Relaxed surfaces of Na2MgAl10O16F2 (P3m1)

Miller indices refer to the conventional cell with roughly a = 5.6 Å, c = 12.9 Å. A slab's termination, or an adsorbate's site, needn't be the most stable one. Unless it was free, the lattice is the bulk crystal's, which may come from another functional.

A (0001) slab (10 Al, 2 F, 1 Mg, 2 Na and 16 O atoms), relaxed in r2SCAN with the first 11 atoms held:
31
Lattice="5.6318 0 0 -2.8159 4.8773 0 0 0 26.0576" pbc="T T F"
O 2.816 1.626 11.642
O 0 1.542 11.92
O -1.48 4.106 11.92
O 1.48 4.106 11.92
Al 0 3.252 12.542
Al 0 0 13.125
Mg 2.816 1.626 13.61
O 1.26 0.728 14.264
O 4.372 0.728 14.264
O 0 3.252 14.332
O 2.816 3.422 14.264
F 0 3.252 7.406
Na 2.816 1.626 8.001
Al 0 3.252 9.111
O 2.816 0.034 9.677
O 1.438 2.422 9.677
O 4.194 2.422 9.677
O 0 0 9.864
Al 1.416 0.818 10.674
Al 4.216 0.818 10.674
Al 2.816 3.242 10.674
Al 0 1.591 15.452
Al -1.438 4.082 15.452
Al 1.438 4.082 15.452
O 0 0 16.376
O -1.366 2.463 16.393
O 1.366 2.463 16.393
O 0 4.829 16.393
Al 2.816 1.626 16.948
Na 0 3.252 18.093
F 2.816 1.626 18.651

A (10-11) slab (30 Al, 6 F, 3 Mg, 6 Na and 48 O atoms), relaxed in r2SCAN with the first 31 atoms held:
93
Lattice="5.6318 0 0 2.8159 13.7634 0 0 0 27.9354" pbc="T T F"
O 2.816 7.758 11.971
O 5.632 7.989 12.148
Al 1.418 6.56 12.38
Al 4.214 6.56 12.38
Na 2.816 0.613 12.74
Mg 2.816 9.598 12.668
O 2.816 5.358 12.764
O 5.632 5.521 12.862
O 4.266 12.497 12.872
O 6.998 12.497 12.872
Al 5.632 11.305 13.352
F 2.816 2.649 13.512
O 4.372 9.892 13.74
O 6.892 9.892 13.74
Al 2.816 12.694 13.841
Al 5.632 8.569 14.017
Al 2.816 4.254 14.12
O 4.296 7.169 14.311
O 6.967 7.169 14.311
F 5.632 0.546 14.453
Al 5.632 5.69 14.676
O 1.379 4.476 15.091
O 4.253 4.476 15.091
Na 5.632 2.568 15.22
O 2.816 11.608 15.22
O 5.632 11.609 15.169
Al 2.816 7.447 15.33
Al 4.254 10.459 15.584
Al 7.009 10.459 15.584
O 5.632 9.119 15.781
O 2.816 9.121 15.965
O 5.632 9.475 7.436
O 2.816 9.592 7.71
Al 4.244 8.433 8.009
Al 7.02 8.433 8.009
Na 5.632 2.28 8.128
Mg 5.632 11.303 8.063
O 5.632 7.168 8.204
O 1.353 0.478 8.309
O 4.279 0.478 8.309
O 2.816 7.246 8.304
Al 2.816 13.251 8.889
F 5.632 4.361 8.966
O 4.074 11.689 9.124
O 7.189 11.689 9.124
Al 2.816 0.659 9.213
Al 2.816 10.367 9.391
Al 5.632 5.992 9.503
O 4.154 8.913 9.843
O 7.11 8.913 9.843
F 2.816 2.272 9.891
Al 2.816 7.403 10.119
Na 2.816 4.31 10.539
O 1.423 6.208 10.533
O 4.208 6.208 10.533
O 5.632 13.347 10.658
O 2.816 13.369 10.688
Al 5.632 9.193 10.806
Al 4.201 12.212 11.006
Al 7.062 12.212 11.006
O 2.816 10.874 11.196
O 5.632 10.865 11.421
O 5.632 6.007 16.569
O 2.816 6.234 16.722
Al 1.398 4.786 16.905
Al 4.234 4.786 16.905
Mg 5.632 7.864 17.145
Na 2.816 12.682 17.284
O 5.632 3.624 17.358
O 2.816 3.755 17.354
O 4.197 10.732 17.48
O 7.067 10.732 17.48
Al 2.816 9.57 17.889
F 5.632 0.918 18.162
O 4.083 8.09 18.259
O 7.18 8.09 18.259
Al 5.632 10.953 18.491
Al 2.816 6.766 18.615
Al 5.632 2.539 18.784
O 1.512 5.401 18.91
O 4.12 5.401 18.91
Al 2.816 3.704 19.129
F 5.632 12.571 19.068
Al 5.632 5.941 19.593
O 1.466 2.75 19.674
O 4.166 2.75 19.674
Na 2.816 0.886 19.837
O 2.816 9.805 19.756
O 5.632 9.792 19.863
Al 4.204 8.611 20.016
Al 7.059 8.611 20.016
O 2.816 7.433 20.397
O 5.632 7.414 20.484
